Relaxed structures from a DFT study of CCCC adsorbed on Si-terminated IrSi(011) (axes b < a < c)

They can include metastable forms and reference structures, such as a clean host or a free molecule. Learned potentials proposed many of the starting structures, and made any amorphous part.

A slab (C4Ir48Si48), relaxed in rev-vdW-DF2 with the first 48 atoms held:
100
Lattice="13.176 0 0 -5.5698 11.9409 0 0 0 22.5" pbc="T T F"
Si 6.923 2.416 6
Si -0.296 2.818 6
Si 2.237 5.401 6
Si 8.194 5.803 6
Si -2.449 8.386 6
Si 3.507 8.788 6
Si 6.04 11.371 6
Si -1.179 11.774 6
Ir 0.398 0.6 6.788
Ir 4.62 2.107 6.788
Ir 8.888 3.585 6.788
Ir -0.066 5.092 6.788
Ir 4.201 6.571 6.788
Ir 8.423 8.078 6.788
Ir -0.485 9.556 6.788
Ir 3.737 11.063 6.788
Ir 6.696 0.194 7.05
Ir 10.963 1.672 7.05
Ir 2.009 3.179 7.05
Ir 6.277 4.657 7.05
Ir -2.677 6.164 7.05
Ir 1.59 7.643 7.05
Ir 5.812 9.15 7.05
Ir -3.096 10.628 7.05
Si 2.703 0.961 7.837
Si 8.66 1.364 7.837
Si 11.193 3.947 7.837
Si 3.973 4.349 7.837
Si 6.506 6.932 7.837
Si -0.713 7.334 7.837
Si 1.82 9.917 7.837
Si 7.777 10.319 7.837
Si 12.434 0.724 8.916
Si 5.215 1.126 8.916
Si 7.747 3.709 8.916
Si 0.528 4.111 8.916
Si 3.061 6.694 8.916
Si 9.018 7.096 8.916
Si -1.625 9.68 8.916
Si 4.331 10.082 8.916
Ir 10.131 0.415 9.704
Ir 1.222 1.894 9.704
Ir 5.444 3.401 9.704
Ir 9.712 4.879 9.704
Ir 0.758 6.386 9.704
Ir 5.025 7.864 9.704
Ir -3.929 9.371 9.704
Ir 0.339 10.849 9.704
Ir 7.516 1.505 9.863
Ir -1.385 2.971 9.913
Ir 2.835 4.503 9.899
Ir 7.108 5.954 9.911
Ir -1.849 7.476 9.907
Ir 2.423 8.929 9.908
Ir 6.643 10.461 9.91
Ir 3.326 0.007 9.95
Si 3.512 2.306 10.708
Si 9.486 2.644 10.743
Si -1.174 5.256 10.731
Si 7.312 8.239 10.73
Si 2.646 11.216 10.681
Si 4.82 5.623 10.763
Si 0.14 8.606 10.753
Si -4.552 11.6 10.751
Si 0.073 2.122 11.878
Si 6.082 2.511 11.874
Si 8.567 5.104 11.886
Si 1.435 5.475 11.885
Si 3.884 8.068 11.89
Si -3.256 8.455 11.885
Si -0.768 11.015 11.908
Si 5.229 11.43 11.887
Ir 6.858 0.28 12.393
Ir 2.15 3.241 12.52
Ir 10.941 1.825 12.582
Ir 6.267 4.819 12.611
Ir -2.542 6.232 12.567
Ir 1.578 7.806 12.62
Ir 5.937 9.213 12.556
Ir -3.113 10.776 12.609
Ir 4.16 1.257 12.711
Ir 3.26 10.26 12.742
Ir 8.337 2.859 12.805
Ir -0.507 4.311 12.786
Ir 3.659 5.83 12.819
Ir 7.977 7.297 12.784
Ir -1.022 8.819 12.778
Ir 7.462 11.824 12.794
Si 9.044 0.598 13.396
Si 1.834 1.056 13.405
Si 10.325 4.019 13.395
Si -0.289 6.59 13.435
Si 5.643 7.002 13.427
Si 8.189 9.574 13.407
Si 4.36 3.613 13.575
Si 0.986 9.975 13.62
C 4.67 2.277 14.789
C 0.562 10.808 15.192
C 5.037 1.173 15.286
C -0.009 11.895 15.447

A slab (C4Ir48Si48), relaxed in rev-vdW-DF2 with the first 48 atoms held:
100
Lattice="13.176 0 0 -5.5698 11.9409 0 0 0 22.5" pbc="T T F"
Si 6.923 2.416 6
Si -0.296 2.818 6
Si 2.237 5.401 6
Si 8.194 5.803 6
Si -2.449 8.386 6
Si 3.507 8.788 6
Si 6.04 11.371 6
Si -1.179 11.774 6
Ir 0.398 0.6 6.788
Ir 4.62 2.107 6.788
Ir 8.888 3.585 6.788
Ir -0.066 5.092 6.788
Ir 4.201 6.571 6.788
Ir 8.423 8.078 6.788
Ir -0.485 9.556 6.788
Ir 3.737 11.063 6.788
Ir 6.696 0.194 7.05
Ir 10.963 1.672 7.05
Ir 2.009 3.179 7.05
Ir 6.277 4.657 7.05
Ir -2.677 6.164 7.05
Ir 1.59 7.643 7.05
Ir 5.812 9.15 7.05
Ir -3.096 10.628 7.05
Si 2.703 0.961 7.837
Si 8.66 1.364 7.837
Si 11.193 3.947 7.837
Si 3.973 4.349 7.837
Si 6.506 6.932 7.837
Si -0.713 7.334 7.837
Si 1.82 9.917 7.837
Si 7.777 10.319 7.837
Si 12.434 0.724 8.916
Si 5.215 1.126 8.916
Si 7.747 3.709 8.916
Si 0.528 4.111 8.916
Si 3.061 6.694 8.916
Si 9.018 7.096 8.916
Si -1.625 9.68 8.916
Si 4.331 10.082 8.916
Ir 10.131 0.415 9.704
Ir 1.222 1.894 9.704
Ir 5.444 3.401 9.704
Ir 9.712 4.879 9.704
Ir 0.758 6.386 9.704
Ir 5.025 7.864 9.704
Ir -3.929 9.371 9.704
Ir 0.339 10.849 9.704
Ir -1.363 2.979 9.899
Ir 2.823 4.478 9.908
Ir 7.118 5.955 9.863
Ir -1.853 7.466 9.911
Ir 2.428 8.95 9.91
Ir 6.639 10.449 9.913
Ir -2.258 11.932 9.907
Ir 7.532 1.525 9.95
Si 9.536 2.665 10.708
Si 4.801 5.647 10.68
Si 7.317 8.222 10.743
Si 0.13 8.617 10.73
Si -4.555 11.606 10.731
Si 3.495 2.272 10.753
Si -1.187 5.253 10.763
Si 2.622 11.227 10.751
Si 0.109 2.121 11.885
Si 6.061 2.466 11.908
Si 8.635 5.08 11.874
Si 1.424 5.437 11.89
Si 3.902 8.077 11.888
Si -3.241 8.428 11.886
Si -0.777 11.071 11.885
Si 5.252 11.411 11.878
Ir 6.285 4.84 12.392
Ir 10.959 1.825 12.52
Ir 6.836 0.241 12.609
Ir 2.162 3.236 12.619
Ir -2.528 6.223 12.61
Ir 1.594 7.782 12.556
Ir 5.959 9.194 12.582
Ir -3.093 10.778 12.566
Ir 8.31 2.808 12.71
Ir 3.674 5.798 12.741
Ir 4.178 1.308 12.778
Ir -0.509 4.287 12.818
Ir 7.997 7.271 12.804
Ir -1.005 8.82 12.784
Ir 3.315 10.267 12.793
Ir 7.482 11.81 12.785
Si 9.112 0.615 13.405
Si 1.848 1.03 13.434
Si -0.286 6.58 13.427
Si 5.648 6.955 13.396
Si 8.208 9.562 13.395
Si 0.969 9.975 13.407
Si 4.376 3.617 13.619
Si 10.362 3.985 13.575
C 9.018 3.701 14.788
C 5.31 3.585 15.191
C 7.863 3.568 15.284
C 6.536 3.528 15.446

A slab (C4Ir48Si48), relaxed in rev-vdW-DF2 with the first 48 atoms held:
100
Lattice="13.176 0 0 -5.5698 11.9409 0 0 0 22.5" pbc="T T F"
Si 6.923 2.416 6
Si -0.296 2.818 6
Si 2.237 5.401 6
Si 8.194 5.803 6
Si -2.449 8.386 6
Si 3.507 8.788 6
Si 6.04 11.371 6
Si -1.179 11.774 6
Ir 0.398 0.6 6.788
Ir 4.62 2.107 6.788
Ir 8.888 3.585 6.788
Ir -0.066 5.092 6.788
Ir 4.201 6.571 6.788
Ir 8.423 8.078 6.788
Ir -0.485 9.556 6.788
Ir 3.737 11.063 6.788
Ir 6.696 0.194 7.05
Ir 10.963 1.672 7.05
Ir 2.009 3.179 7.05
Ir 6.277 4.657 7.05
Ir -2.677 6.164 7.05
Ir 1.59 7.643 7.05
Ir 5.812 9.15 7.05
Ir -3.096 10.628 7.05
Si 2.703 0.961 7.837
Si 8.66 1.364 7.837
Si 11.193 3.947 7.837
Si 3.973 4.349 7.837
Si 6.506 6.932 7.837
Si -0.713 7.334 7.837
Si 1.82 9.917 7.837
Si 7.777 10.319 7.837
Si 12.434 0.724 8.916
Si 5.215 1.126 8.916
Si 7.747 3.709 8.916
Si 0.528 4.111 8.916
Si 3.061 6.694 8.916
Si 9.018 7.096 8.916
Si -1.625 9.68 8.916
Si 4.331 10.082 8.916
Ir 10.131 0.415 9.704
Ir 1.222 1.894 9.704
Ir 5.444 3.401 9.704
Ir 9.712 4.879 9.704
Ir 0.758 6.386 9.704
Ir 5.025 7.864 9.704
Ir -3.929 9.371 9.704
Ir 0.339 10.849 9.704
Ir 7.522 1.503 9.914
Ir -1.37 2.986 9.927
Ir 2.842 4.479 9.909
Ir 7.128 5.991 9.949
Ir -1.863 7.468 9.91
Ir 2.414 8.941 9.92
Ir 6.64 10.463 9.893
Ir -2.263 11.928 9.906
Si 3.522 2.259 10.735
Si 9.502 2.654 10.738
Si -1.17 5.271 10.745
Si 4.822 5.63 10.743
Si 2.619 11.225 10.718
Si -4.561 11.604 10.732
Si 7.331 8.254 10.751
Si 0.11 8.612 10.77
Si 1.459 5.439 11.818
Si 0.109 2.112 11.87
Si 6.136 2.474 11.887
Si 8.61 5.113 11.882
Si 3.87 8.066 11.862
Si -3.297 8.45 11.862
Si -0.822 11.028 11.882
Si 5.214 11.429 11.862
Ir 5.935 9.203 12.488
Ir 6.806 0.227 12.557
Ir 10.959 1.825 12.581
Ir 2.168 3.236 12.573
Ir 6.279 4.814 12.594
Ir -2.495 6.206 12.613
Ir 1.574 7.767 12.585
Ir -3.137 10.792 12.555
Ir 4.191 1.309 12.785
Ir 8.373 2.872 12.798
Ir -0.458 4.293 12.766
Ir 3.675 5.841 12.799
Ir -1.056 8.795 12.839
Ir 3.277 10.263 12.763
Ir 7.434 11.839 12.778
Ir 7.983 7.243 12.869
Si 9.064 0.608 13.39
Si 1.847 1.021 13.419
Si 4.415 3.591 13.41
Si 10.386 3.996 13.43
Si 5.63 7.027 13.436
Si 0.949 9.947 13.445
Si 8.047 9.699 13.555
Si 0.041 6.405 13.716
C -1.492 7.121 14.354
C 8.437 8.349 14.702
C -2.407 7.628 15.156
C -3.628 7.998 15.282

A slab (C4Ir48Si48), relaxed in rev-vdW-DF2 with the first 48 atoms held:
100
Lattice="13.176 0 0 -5.5698 11.9409 0 0 0 22.5" pbc="T T F"
Si 6.923 2.416 6
Si -0.296 2.818 6
Si 2.237 5.401 6
Si 8.194 5.803 6
Si -2.449 8.386 6
Si 3.507 8.788 6
Si 6.04 11.371 6
Si -1.179 11.774 6
Ir 0.398 0.6 6.788
Ir 4.62 2.107 6.788
Ir 8.888 3.585 6.788
Ir -0.066 5.092 6.788
Ir 4.201 6.571 6.788
Ir 8.423 8.078 6.788
Ir -0.485 9.556 6.788
Ir 3.737 11.063 6.788
Ir 6.696 0.194 7.05
Ir 10.963 1.672 7.05
Ir 2.009 3.179 7.05
Ir 6.277 4.657 7.05
Ir -2.677 6.164 7.05
Ir 1.59 7.643 7.05
Ir 5.812 9.15 7.05
Ir -3.096 10.628 7.05
Si 2.703 0.961 7.837
Si 8.66 1.364 7.837
Si 11.193 3.947 7.837
Si 3.973 4.349 7.837
Si 6.506 6.932 7.837
Si -0.713 7.334 7.837
Si 1.82 9.917 7.837
Si 7.777 10.319 7.837
Si 12.434 0.724 8.916
Si 5.215 1.126 8.916
Si 7.747 3.709 8.916
Si 0.528 4.111 8.916
Si 3.061 6.694 8.916
Si 9.018 7.096 8.916
Si -1.625 9.68 8.916
Si 4.331 10.082 8.916
Ir 10.131 0.415 9.704
Ir 1.222 1.894 9.704
Ir 5.444 3.401 9.704
Ir 9.712 4.879 9.704
Ir 0.758 6.386 9.704
Ir 5.025 7.864 9.704
Ir -3.929 9.371 9.704
Ir 0.339 10.849 9.704
Ir 7.532 1.525 9.949
Ir -1.362 2.98 9.899
Ir 2.824 4.478 9.909
Ir 7.118 5.955 9.864
Ir -1.853 7.466 9.911
Ir 2.428 8.95 9.91
Ir 6.64 10.449 9.913
Ir -2.257 11.933 9.907
Si 9.536 2.665 10.708
Si 4.801 5.647 10.681
Si 7.318 8.223 10.744
Si 0.131 8.617 10.73
Si -4.554 11.606 10.732
Si 3.495 2.272 10.755
Si -1.187 5.253 10.764
Si 2.623 11.227 10.752
Si 0.112 2.125 11.885
Si 6.064 2.47 11.908
Si 8.637 5.083 11.874
Si 1.426 5.44 11.891
Si 3.905 8.08 11.888
Si -3.239 8.431 11.886
Si -0.774 11.075 11.886
Si 5.255 11.414 11.878
Ir 6.287 4.843 12.395
Ir 10.962 1.828 12.521
Ir 6.839 0.244 12.61
Ir 2.164 3.24 12.622
Ir -2.526 6.226 12.611
Ir 1.596 7.785 12.557
Ir 5.962 9.197 12.583
Ir -3.091 10.781 12.568
Ir 8.314 2.811 12.711
Ir 3.677 5.802 12.743
Ir 4.182 1.312 12.78
Ir -0.507 4.289 12.82
Ir 7.999 7.274 12.805
Ir -1.003 8.823 12.785
Ir 3.318 10.27 12.795
Ir 7.485 11.813 12.786
Si 9.115 0.618 13.405
Si 1.851 1.033 13.435
Si -0.283 6.583 13.427
Si 5.651 6.959 13.397
Si 8.21 9.566 13.395
Si 0.972 9.978 13.407
Si 4.381 3.621 13.621
Si 10.363 3.988 13.575
C 9.023 3.707 14.792
C 5.316 3.591 15.193
C 7.868 3.577 15.291
C 6.542 3.536 15.45

A slab (C4Ir48Si48), relaxed in rev-vdW-DF2 with the first 48 atoms held:
100
Lattice="13.176 0 0 -5.5698 11.9409 0 0 0 22.5" pbc="T T F"
Si 6.923 2.416 6
Si -0.296 2.818 6
Si 2.237 5.401 6
Si 8.194 5.803 6
Si -2.449 8.386 6
Si 3.507 8.788 6
Si 6.04 11.371 6
Si -1.179 11.774 6
Ir 0.398 0.6 6.788
Ir 4.62 2.107 6.788
Ir 8.888 3.585 6.788
Ir -0.066 5.092 6.788
Ir 4.201 6.571 6.788
Ir 8.423 8.078 6.788
Ir -0.485 9.556 6.788
Ir 3.737 11.063 6.788
Ir 6.696 0.194 7.05
Ir 10.963 1.672 7.05
Ir 2.009 3.179 7.05
Ir 6.277 4.657 7.05
Ir -2.677 6.164 7.05
Ir 1.59 7.643 7.05
Ir 5.812 9.15 7.05
Ir -3.096 10.628 7.05
Si 2.703 0.961 7.837
Si 8.66 1.364 7.837
Si 11.193 3.947 7.837
Si 3.973 4.349 7.837
Si 6.506 6.932 7.837
Si -0.713 7.334 7.837
Si 1.82 9.917 7.837
Si 7.777 10.319 7.837
Si 12.434 0.724 8.916
Si 5.215 1.126 8.916
Si 7.747 3.709 8.916
Si 0.528 4.111 8.916
Si 3.061 6.694 8.916
Si 9.018 7.096 8.916
Si -1.625 9.68 8.916
Si 4.331 10.082 8.916
Ir 10.131 0.415 9.704
Ir 1.222 1.894 9.704
Ir 5.444 3.401 9.704
Ir 9.712 4.879 9.704
Ir 0.758 6.386 9.704
Ir 5.025 7.864 9.704
Ir -3.929 9.371 9.704
Ir 0.339 10.849 9.704
Ir 7.525 1.502 9.913
Ir -1.38 2.973 9.906
Ir 2.824 4.486 9.887
Ir 7.114 5.961 9.904
Ir -1.854 7.475 9.907
Ir 2.428 8.944 9.894
Ir 6.642 10.459 9.913
Ir -2.258 11.931 9.912
Si 3.533 2.266 10.736
Si 9.499 2.655 10.747
Si -1.185 5.269 10.734
Si 4.813 5.634 10.727
Si 7.313 8.24 10.745
Si 0.128 8.622 10.732
Si 2.629 11.224 10.746
Si -4.554 11.605 10.75
Si 0.102 2.133 11.874
Si 6.125 2.511 11.905
Si 8.604 5.139 11.887
Si 1.407 5.512 11.895
Si 3.919 8.116 11.871
Si -3.23 8.467 11.886
Si -0.77 11.1 11.895
Si 5.267 11.457 11.889
Ir 2.168 3.266 12.482
Ir 1.616 7.848 12.517
Ir 6.844 0.289 12.594
Ir 10.975 1.857 12.592
Ir 6.279 4.833 12.562
Ir -2.508 6.256 12.601
Ir 5.96 9.236 12.599
Ir -3.071 10.815 12.59
Ir -0.486 4.322 12.74
Ir 4.211 1.376 12.818
Ir 8.371 2.897 12.808
Ir 3.675 5.86 12.755
Ir 8.002 7.325 12.809
Ir -0.996 8.827 12.794
Ir 3.318 10.309 12.811
Ir 7.504 11.853 12.819
Si 9.098 0.651 13.405
Si 1.885 1.083 13.417
Si 10.363 4.055 13.43
Si 5.66 7 13.421
Si 8.218 9.606 13.405
Si 0.976 9.999 13.424
Si 4.415 3.646 13.626
Si -0.294 6.626 13.628
C 3.599 4.31 15.138
C 0.45 6.219 15.25
C 2.633 4.952 15.609
C 1.483 5.641 15.645
